Relaxed structures from a DFT study of Al on Hf's site next to C on O's site in HfZrO4 (Pc)

They can include metastable forms and reference structures, such as a clean host or a free molecule. Learned potentials proposed many of the starting structures, and made any amorphous part.

A periodic cell (AlCHf23O95Zr24, charge -3), relaxed in DD-r2SCAN (20.5% exact exchange):
144
Lattice="-5.2573 -10.0683 5.0593 -5.2122 5.0342 -10.1186 5.2723 -5.0342 -10.1186" pbc="T T T"
Zr -0.111 -1.234 -17.646
O -1.507 -5.031 -16.664
O -1.358 0.151 -16.408
O -0.636 -2.233 -15.797
Hf -2.343 -6.115 -15.146
Hf -2.373 -1.232 -15.145
Al 0.291 -3.579 -14.852
C -1.135 -4.715 -14.041
O -3.881 -5.288 -13.931
O -3.788 -0.172 -13.943
O -1.162 0.231 -13.904
O -1.879 -7.245 -13.374
O -4.485 -2.855 -13.423
O -4.535 -7.936 -13.323
O 0.802 -2.754 -13.295
O -1.917 -2.047 -13.273
Zr -0.153 -6.079 -12.747
Zr -2.651 -3.915 -12.745
Zr -2.74 1.169 -12.66
Zr -2.735 -8.884 -12.636
Zr -5.355 -6.202 -12.646
Zr 2.536 -3.849 -12.622
Zr -0.133 -1.134 -12.613
O -3.996 -10.278 -11.351
O -1.389 -9.906 -11.367
O -3.966 -5.233 -11.378
O 1.278 -5.2 -11.376
O 3.896 -4.843 -11.353
O -3.986 -0.195 -11.406
O -1.351 -4.837 -11.338
O -1.372 0.217 -11.349
O -5.923 -2.193 -10.887
O -3.31 -7.897 -10.812
O -5.924 -7.22 -10.812
O -0.714 -7.225 -10.812
O -3.293 -2.851 -10.756
O 1.95 -2.855 -10.777
O -0.658 -2.154 -10.781
O -3.305 2.179 -10.845
Hf -5.039 1.157 -10.15
Hf -2.445 -11.273 -10.1
Hf -5.035 -8.899 -10.112
Hf 0.177 -8.878 -10.132
Hf -2.405 -6.201 -10.125
Hf 2.827 -6.204 -10.114
Hf 0.211 -3.868 -10.115
Hf -5.003 -3.848 -10.118
Hf -2.42 -1.18 -10.109
O -6.421 0.189 -8.95
O -1.188 -9.873 -8.855
O -3.792 -5.23 -8.85
O 1.446 -5.221 -8.858
O -6.39 -4.867 -8.859
O -3.809 -0.168 -8.895
O -3.795 -10.228 -8.845
O 4.064 -4.865 -8.828
O -1.171 -4.845 -8.847
O -1.186 0.185 -8.828
O -7.138 -2.21 -8.418
O -1.886 -12.219 -8.299
O -4.538 -7.905 -8.29
O 0.681 -7.901 -8.334
O -7.154 -7.194 -8.291
O -1.927 -7.182 -8.286
O 3.33 -7.197 -8.294
O -4.526 -2.883 -8.296
O 0.714 -2.882 -8.276
O -1.906 -2.152 -8.282
O -4.539 2.154 -8.322
Zr -0.129 -11.236 -7.582
Zr -2.757 -8.877 -7.575
Zr 2.471 -8.913 -7.608
Zr -5.38 -6.206 -7.576
Zr -0.131 -6.213 -7.585
Zr 2.497 -3.869 -7.571
Zr -2.768 -3.845 -7.583
Zr -0.139 -1.179 -7.567
Zr -5.388 -1.147 -7.569
Zr -7.977 -3.811 -7.54
Zr -2.826 1.137 -7.517
O -3.928 -0.316 -6.374
O -4.005 -10.241 -6.29
O 1.169 -10.206 -6.33
O -1.411 -9.885 -6.31
O -9.25 -5.247 -6.292
O -4.008 -5.225 -6.313
O 1.232 -5.21 -6.327
O -6.642 -4.892 -6.31
O -1.381 -4.845 -6.325
O -1.358 0.211 -6.289
O -5.98 -2.273 -5.858
O -0.709 -12.25 -5.752
O -3.332 -7.882 -5.752
O 1.896 -7.865 -5.811
O -0.72 -7.216 -5.783
O -8.593 -2.873 -5.772
O 1.938 -2.851 -5.755
O -0.692 -2.166 -5.757
O -5.941 -7.218 -5.734
O -3.285 -2.895 -5.737
O -3.41 2.123 -5.675
Hf 0.174 -8.898 -5.059
Hf -2.442 -6.19 -5.066
Hf 0.189 -3.859 -5.073
Hf -2.47 -1.136 -5.055
Hf 0.204 -13.932 -5.037
Hf -2.437 -11.238 -5.042
Hf -5.07 -8.9 -5.03
Hf -7.688 -6.222 -5.034
Hf -5.056 -3.847 -5.048
O -3.824 -10.261 -3.778
O -1.225 -9.865 -3.793
O -9.054 -5.231 -3.776
O -3.819 -5.239 -3.791
O -6.43 -4.869 -3.791
O -1.196 -4.845 -3.827
O -3.721 -0.073 -3.8
O -1.146 0.187 -3.778
O -1.923 -7.2 -3.267
O 0.701 -2.87 -3.253
O -4.518 -2.835 -3.307
O -1.925 -12.227 -3.228
O -4.55 -7.915 -3.231
O -7.19 -7.214 -3.2
O -1.914 -2.147 -3.225
Zr -0.138 -6.222 -2.564
Zr -2.769 -8.887 -2.521
Zr -5.412 -6.226 -2.515
Zr -2.798 -3.827 -2.547
Zr -0.134 -1.177 -2.519
O -1.388 -9.881 -1.255
O -4.039 -5.207 -1.271
O -1.395 -4.846 -1.313
O -4.002 -10.26 -1.239
O -3.352 -7.871 -0.74
O -5.98 -7.226 -0.688
O -3.33 -2.86 -0.7
O -0.717 -2.183 -0.707
Hf -2.432 -11.228 0.019
Hf -5.054 -8.9 0.017
Hf -2.436 -6.192 -0.033
O -3.837 -5.241 1.242
O -3.797 -10.234 1.281
O -4.556 -7.898 1.817

A periodic cell (AlCHf23O95Zr24, charge +3), relaxed in r2SCAN:
144
Lattice="-5.2808 -10.1022 5.078 -5.2348 5.0511 -10.1561 5.2962 -5.0511 -10.1561" pbc="T T T"
Zr -0.101 -1.183 -17.77
O -1.359 -4.857 -16.477
O -1.362 0.2 -16.494
O -0.648 -2.152 -15.9
Hf -2.424 -6.233 -15.231
Hf 0.202 -3.876 -15.233
Hf -2.411 -1.182 -15.211
O -3.793 -5.25 -13.953
O -1.167 -4.87 -13.973
O -3.775 -0.175 -13.95
O -1.16 0.232 -13.976
O -4.536 -7.946 -13.416
O -1.894 -7.232 -13.394
O -4.491 -2.871 -13.402
O -1.835 -2.175 -13.392
O 0.729 -2.909 -13.342
Zr -0.118 -6.266 -12.767
Zr 2.515 -3.929 -12.753
Zr -0.049 -1.115 -12.847
Zr -2.756 -8.952 -12.729
Zr -5.369 -6.244 -12.67
Zr -2.728 -3.878 -12.69
Zr -2.739 1.176 -12.651
O 1.301 -5.311 -11.455
O -3.988 -10.295 -11.43
O -1.346 -9.855 -11.412
O -4.011 -5.222 -11.396
O -1.374 -4.916 -11.416
O 3.869 -4.827 -11.411
O -4.036 -0.179 -11.387
O -1.325 -0.165 -11.374
O -3.301 -7.927 -10.888
O -5.954 -7.238 -10.861
O -3.192 -2.858 -10.861
O -5.93 -2.196 -10.872
O -3.311 2.145 -10.844
O -0.576 -7.09 -10.709
O 1.771 -2.72 -10.667
Hf -2.399 -11.264 -10.169
Hf -5.046 -8.906 -10.187
Hf 2.862 -6.255 -10.164
Al 0.029 -4.881 -10.21
Hf 0.219 -8.924 -10.134
Hf -2.503 -6.261 -10.126
Hf -5.06 -3.873 -10.145
Hf -5.1 1.187 -10.147
Hf -2.59 -1.135 -10.037
C 0.821 -3.116 -9.898
O -3.823 -10.294 -8.92
O -1.194 -9.935 -8.885
O 1.385 -5.323 -8.908
O -3.819 -5.234 -8.876
O -1.179 -4.968 -8.876
O -6.435 -4.861 -8.892
O 4.061 -4.863 -8.891
O -6.458 0.183 -8.877
O -1.218 0.224 -8.873
O -3.858 -0.149 -8.848
O 0.834 -2.678 -8.672
O -4.538 -7.942 -8.368
O -7.198 -7.239 -8.366
O -4.485 -2.832 -8.388
O -1.82 -2.198 -8.411
O -1.947 -12.282 -8.315
O 0.696 -7.992 -8.274
O -1.944 -7.251 -8.295
O 3.351 -7.223 -8.33
O -7.178 -2.18 -8.333
O -4.564 2.177 -8.323
Zr -0.141 -11.286 -7.605
Zr -2.764 -8.926 -7.608
Zr 2.501 -8.937 -7.619
Zr -5.413 -6.254 -7.626
Zr -8.031 -3.876 -7.605
Zr -2.733 -3.884 -7.633
Zr 2.552 -3.914 -7.609
Zr -5.42 -1.194 -7.585
Zr -0.174 -1.075 -7.567
Zr -2.786 1.245 -7.577
Zr -0.144 -6.297 -7.545
O -4.003 -10.35 -6.334
O 1.258 -10.31 -6.324
O -1.334 -9.849 -6.323
O -9.297 -5.253 -6.338
O -4.025 -5.267 -6.343
O 1.256 -5.218 -6.338
O -6.655 -4.902 -6.338
O -1.39 -4.864 -6.328
O -4.033 -0.182 -6.328
O -1.397 0.185 -6.336
O -6.024 -7.356 -5.858
O 1.88 -2.808 -5.928
O -0.788 -12.292 -5.784
O -3.334 -7.94 -5.771
O 1.948 -7.903 -5.78
O -8.625 -2.868 -5.779
O -3.344 -2.866 -5.833
O -5.983 -2.21 -5.783
O -0.715 -2.207 -5.847
O -0.689 -7.222 -5.716
O -3.336 2.189 -5.748
Hf 0.18 -13.973 -5.085
Hf -5.056 -8.941 -5.059
Hf 0.244 -8.912 -5.064
Hf -7.722 -6.237 -5.081
Hf -2.452 -6.227 -5.069
Hf -5.071 -3.903 -5.096
Hf 0.192 -3.877 -5.073
Hf -2.459 -1.202 -5.094
Hf -2.335 -11.105 -5.001
O -3.819 -10.236 -3.779
O -1.171 -9.876 -3.781
O -9.121 -5.254 -3.835
O -3.828 -5.237 -3.817
O -6.467 -4.87 -3.832
O -1.189 -4.853 -3.811
O -3.843 -0.204 -3.838
O -1.223 0.191 -3.819
O -1.903 -12.278 -3.256
O -4.582 -7.912 -3.271
O -4.557 -2.904 -3.27
O 0.74 -2.877 -3.278
O -1.924 -2.174 -3.28
O -7.216 -7.184 -3.241
O -1.94 -7.193 -3.232
Zr -0.141 -1.181 -2.554
Zr -2.783 -8.867 -2.484
Zr -5.403 -6.207 -2.536
Zr -0.147 -6.23 -2.54
Zr -2.771 -3.881 -2.533
O -4.028 -5.243 -1.257
O -1.398 -4.858 -1.251
O -4.063 -10.251 -1.235
O -1.42 -9.92 -1.248
O -3.358 -7.896 -0.683
O -5.992 -7.23 -0.713
O -3.326 -2.898 -0.678
O -0.705 -2.175 -0.728
Hf -2.474 -11.275 -0.008
Hf -5.094 -8.896 0.032
Hf -2.45 -6.212 0.008
O -3.848 -10.287 1.268
O -3.855 -5.255 1.263
O -4.595 -7.942 1.845

A periodic cell (AlCHf23O95Zr24, net moment 1 μB), relaxed in r2SCAN:
144
Lattice="-5.2808 -10.1022 5.078 -5.2348 5.0511 -10.1561 5.2962 -5.0511 -10.1561" pbc="T T T"
Zr -0.101 -1.178 -17.765
O -1.36 -4.867 -16.494
O -1.363 0.176 -16.488
O -0.666 -2.2 -15.949
Hf -2.411 -6.232 -15.235
Hf 0.22 -3.871 -15.216
Hf -2.408 -1.194 -15.229
O -3.805 -5.242 -14.012
O -1.173 -4.863 -13.967
O -3.767 -0.169 -13.972
O -1.157 0.187 -13.957
O -4.464 -2.867 -13.575
O -4.539 -7.928 -13.396
O -1.904 -7.209 -13.405
O 0.734 -2.886 -13.41
O -1.881 -2.185 -13.43
Zr -2.759 -8.901 -12.676
Zr -0.115 -6.235 -12.695
Zr -2.794 -3.921 -12.724
Zr 2.515 -3.866 -12.679
Zr -0.129 -1.19 -12.688
Zr -2.744 1.206 -12.684
Zr -5.376 -6.19 -12.622
O -3.891 -5.309 -11.471
O -4.006 -10.302 -11.407
O -1.374 -9.912 -11.413
O 1.26 -5.25 -11.407
O 3.886 -4.871 -11.406
O -1.358 -4.811 -11.407
O -3.996 -0.088 -11.421
O -1.357 0.22 -11.404
O -3.565 -2.619 -11.038
O -0.695 -7.216 -10.871
O 1.908 -2.848 -10.879
C -5.041 -2.606 -10.903
O -0.78 -2.205 -10.861
O -3.299 -7.943 -10.824
O -5.944 -7.272 -10.831
O -3.321 2.227 -10.845
Hf -2.424 -11.268 -10.158
Hf 0.18 -8.904 -10.173
Hf -2.453 -6.188 -10.181
Hf 2.831 -6.225 -10.158
Hf 0.193 -3.879 -10.155
Hf -5.054 -8.942 -10.146
Hf -2.411 -1.093 -10.148
Hf -5.064 1.179 -10.145
Al -5.089 -3.943 -9.508
O -3.804 -10.304 -8.878
O -1.183 -9.907 -8.894
O -3.845 -5.166 -8.906
O 1.447 -5.237 -8.895
O -6.451 -4.873 -8.876
O -1.194 -4.859 -8.88
O 4.089 -4.879 -8.892
O -3.833 -0.201 -8.872
O -6.467 0.203 -8.883
O -1.192 0.205 -8.882
O -1.911 -12.283 -8.354
O 0.701 -7.936 -8.352
O -7.133 -2.186 -8.378
O -1.951 -2.163 -8.36
O -4.555 -7.945 -8.312
O -7.174 -7.203 -8.303
O -1.949 -7.2 -8.331
O 3.349 -7.212 -8.347
O 0.694 -2.882 -8.339
O -4.556 2.163 -8.331
O -4.562 -2.941 -8.087
Zr -0.154 -11.29 -7.619
Zr -2.762 -8.915 -7.613
Zr 2.499 -8.896 -7.618
Zr -5.397 -6.274 -7.564
Zr -0.142 -6.239 -7.617
Zr -8.033 -3.875 -7.608
Zr -2.719 -3.859 -7.551
Zr 2.501 -3.869 -7.619
Zr -5.404 -1.153 -7.585
Zr -0.137 -1.179 -7.604
Zr -2.769 1.195 -7.593
O 1.247 -10.305 -6.368
O -4.032 -10.296 -6.323
O -1.399 -9.933 -6.35
O -3.997 -5.263 -6.314
O -9.297 -5.224 -6.321
O 1.236 -5.246 -6.333
O -6.65 -4.857 -6.326
O -1.372 -4.878 -6.309
O -4.023 -0.188 -6.313
O -1.407 0.189 -6.326
O -0.716 -12.313 -5.821
O -3.324 -7.921 -5.762
O 1.94 -7.909 -5.846
O -0.712 -7.258 -5.812
O -8.599 -2.858 -5.79
O 1.923 -2.854 -5.812
O -0.714 -2.205 -5.806
O -3.329 2.192 -5.777
O -5.958 -7.233 -5.75
O -3.293 -2.884 -5.704
O -5.958 -2.177 -5.747
Hf -2.44 -11.285 -5.065
Hf -5.049 -8.925 -5.059
Hf 0.191 -8.949 -5.121
Hf -7.709 -6.204 -5.057
Hf -5.056 -3.875 -5.072
Hf 0.196 -3.879 -5.078
Hf -2.435 -1.172 -5.053
Hf 0.185 -13.961 -5.05
Hf -2.42 -6.238 -5.043
O -3.83 -10.307 -3.801
O -1.18 -9.914 -3.834
O -9.091 -5.234 -3.798
O -3.814 -5.249 -3.789
O -6.451 -4.85 -3.806
O -1.191 -4.834 -3.796
O -3.822 -0.185 -3.798
O -1.173 0.194 -3.81
O -1.924 -12.311 -3.303
O 0.718 -2.86 -3.282
O -4.554 -7.934 -3.242
O -7.205 -7.206 -3.235
O -1.87 -7.23 -3.23
O -4.553 -2.895 -3.229
O -1.929 -2.158 -3.234
Zr -0.047 -6.262 -2.576
Zr -2.743 -8.94 -2.533
Zr -5.408 -6.23 -2.542
Zr -2.754 -3.889 -2.52
Zr -0.141 -1.181 -2.529
O -1.538 -10.083 -1.343
O -4.096 -10.266 -1.243
O -4.052 -5.234 -1.247
O -1.399 -5.03 -1.233
O -3.224 -7.911 -0.693
O -5.952 -7.235 -0.704
O -3.336 -2.886 -0.69
O -0.74 -2.233 -0.738
Hf -2.468 -11.29 0.001
Hf -5.082 -8.921 0.007
Hf -2.535 -6.181 0.066
O -3.834 -10.282 1.279
O -3.862 -5.23 1.258
O -4.544 -7.907 1.797

A periodic cell (AlCHf23O95Zr24, charge -3), relaxed in r2SCAN:
144
Lattice="-5.2808 -10.1022 5.078 -5.2348 5.0511 -10.1561 5.2962 -5.0511 -10.1561" pbc="T T T"
Zr -0.11 -1.239 -17.714
O -1.516 -5.048 -16.721
O -1.367 0.152 -16.465
O -0.639 -2.248 -15.859
Hf -2.354 -6.136 -15.202
Hf -2.379 -1.239 -15.204
Al 0.301 -3.6 -14.913
C -1.138 -4.732 -14.098
O -3.894 -5.31 -13.982
O -3.799 -0.175 -13.995
O -1.161 0.234 -13.954
O -4.508 -2.867 -13.474
O -4.557 -7.964 -13.374
O -1.889 -7.267 -13.422
O 0.801 -2.769 -13.342
O -1.925 -2.057 -13.327
Zr -0.152 -6.101 -12.795
Zr -2.662 -3.93 -12.797
Zr -2.746 -8.915 -12.685
Zr -5.378 -6.223 -12.695
Zr 2.55 -3.861 -12.669
Zr -0.132 -1.138 -12.662
Zr -2.751 1.172 -12.709
O -4.016 -10.312 -11.39
O -1.398 -9.938 -11.405
O -3.986 -5.251 -11.417
O 1.282 -5.219 -11.417
O -1.359 -4.854 -11.382
O 3.912 -4.859 -11.391
O -4.006 -0.197 -11.445
O -1.381 0.218 -11.387
O -5.949 -2.203 -10.926
O -3.319 2.188 -10.881
O -3.325 -7.92 -10.85
O -0.717 -7.251 -10.849
O -5.95 -7.248 -10.849
O -3.307 -2.857 -10.792
O 1.959 -2.862 -10.814
O -0.662 -2.166 -10.819
Hf -5.056 -8.929 -10.151
Hf 0.179 -8.908 -10.171
Hf -2.415 -6.223 -10.165
Hf 2.842 -6.225 -10.154
Hf -5.023 -3.859 -10.158
Hf 0.214 -3.882 -10.156
Hf -5.059 1.161 -10.191
Hf -2.453 -11.31 -10.14
Hf -2.428 -1.184 -10.147
O -6.444 0.192 -8.982
O -3.806 -10.265 -8.877
O -1.187 -9.903 -8.887
O -3.804 -5.25 -8.882
O 1.457 -5.241 -8.891
O -6.413 -4.882 -8.891
O -1.172 -4.858 -8.883
O 4.088 -4.879 -8.86
O -3.82 -0.172 -8.926
O -1.185 0.188 -8.859
O 0.68 -7.93 -8.365
O -7.174 -2.215 -8.449
O -4.562 2.158 -8.354
O -1.898 -12.256 -8.33
O -4.562 -7.934 -8.321
O -7.189 -7.216 -8.322
O -1.939 -7.203 -8.318
O 3.342 -7.219 -8.328
O -4.551 -2.894 -8.327
O 0.714 -2.894 -8.308
O -1.918 -2.156 -8.312
Zr -0.128 -11.273 -7.613
Zr -2.767 -8.906 -7.606
Zr 2.484 -8.942 -7.639
Zr -5.402 -6.227 -7.607
Zr -0.131 -6.232 -7.617
Zr -2.779 -3.858 -7.615
Zr 2.51 -3.883 -7.602
Zr -8.011 -3.822 -7.569
Zr -0.137 -1.184 -7.597
Zr -5.41 -1.148 -7.599
Zr -2.836 1.143 -7.549
O -3.957 -0.307 -6.387
O -4.025 -10.277 -6.309
O 1.172 -10.241 -6.35
O -1.42 -9.917 -6.33
O -9.294 -5.267 -6.311
O -4.029 -5.242 -6.332
O 1.234 -5.228 -6.349
O -6.675 -4.909 -6.33
O -1.391 -4.86 -6.347
O -1.369 0.211 -6.309
O -6.007 -2.282 -5.877
O -0.712 -12.294 -5.771
O -3.347 -7.905 -5.771
O 1.906 -7.89 -5.83
O -5.967 -7.246 -5.752
O -0.723 -7.242 -5.804
O -8.631 -2.882 -5.791
O -3.302 -2.898 -5.759
O 1.946 -2.858 -5.774
O -0.695 -2.176 -5.776
O -3.422 2.136 -5.696
Hf 0.207 -13.979 -5.058
Hf -2.445 -11.275 -5.062
Hf -5.091 -8.93 -5.051
Hf 0.175 -8.926 -5.08
Hf -7.721 -6.244 -5.056
Hf -2.451 -6.21 -5.088
Hf -5.077 -3.859 -5.069
Hf 0.191 -3.872 -5.094
Hf -2.48 -1.139 -5.077
O -3.836 -10.298 -3.79
O -1.225 -9.896 -3.806
O -9.09 -5.251 -3.789
O -3.83 -5.259 -3.805
O -6.454 -4.882 -3.805
O -1.197 -4.859 -3.841
O -3.736 -0.073 -3.817
O -1.148 0.191 -3.792
O -1.934 -7.222 -3.281
O 0.701 -2.882 -3.266
O -4.542 -2.846 -3.321
O -1.937 -12.266 -3.24
O -4.574 -7.944 -3.244
O -7.226 -7.236 -3.212
O -1.928 -2.15 -3.238
Zr -0.137 -6.243 -2.577
Zr -2.81 -3.84 -2.559
Zr -2.78 -8.917 -2.532
Zr -5.434 -6.245 -2.527
Zr -0.133 -1.181 -2.531
O -1.398 -9.915 -1.256
O -4.06 -5.225 -1.272
O -1.404 -4.862 -1.314
O -4.024 -10.295 -1.24
O -3.367 -7.894 -0.74
O -6.006 -7.252 -0.688
O -3.346 -2.866 -0.701
O -0.721 -2.194 -0.709
Hf -2.442 -11.265 0.017
Hf -5.075 -8.929 0.015
Hf -2.445 -6.212 -0.035
O -3.849 -5.261 1.247
O -3.81 -10.27 1.287
O -4.581 -7.926 1.823
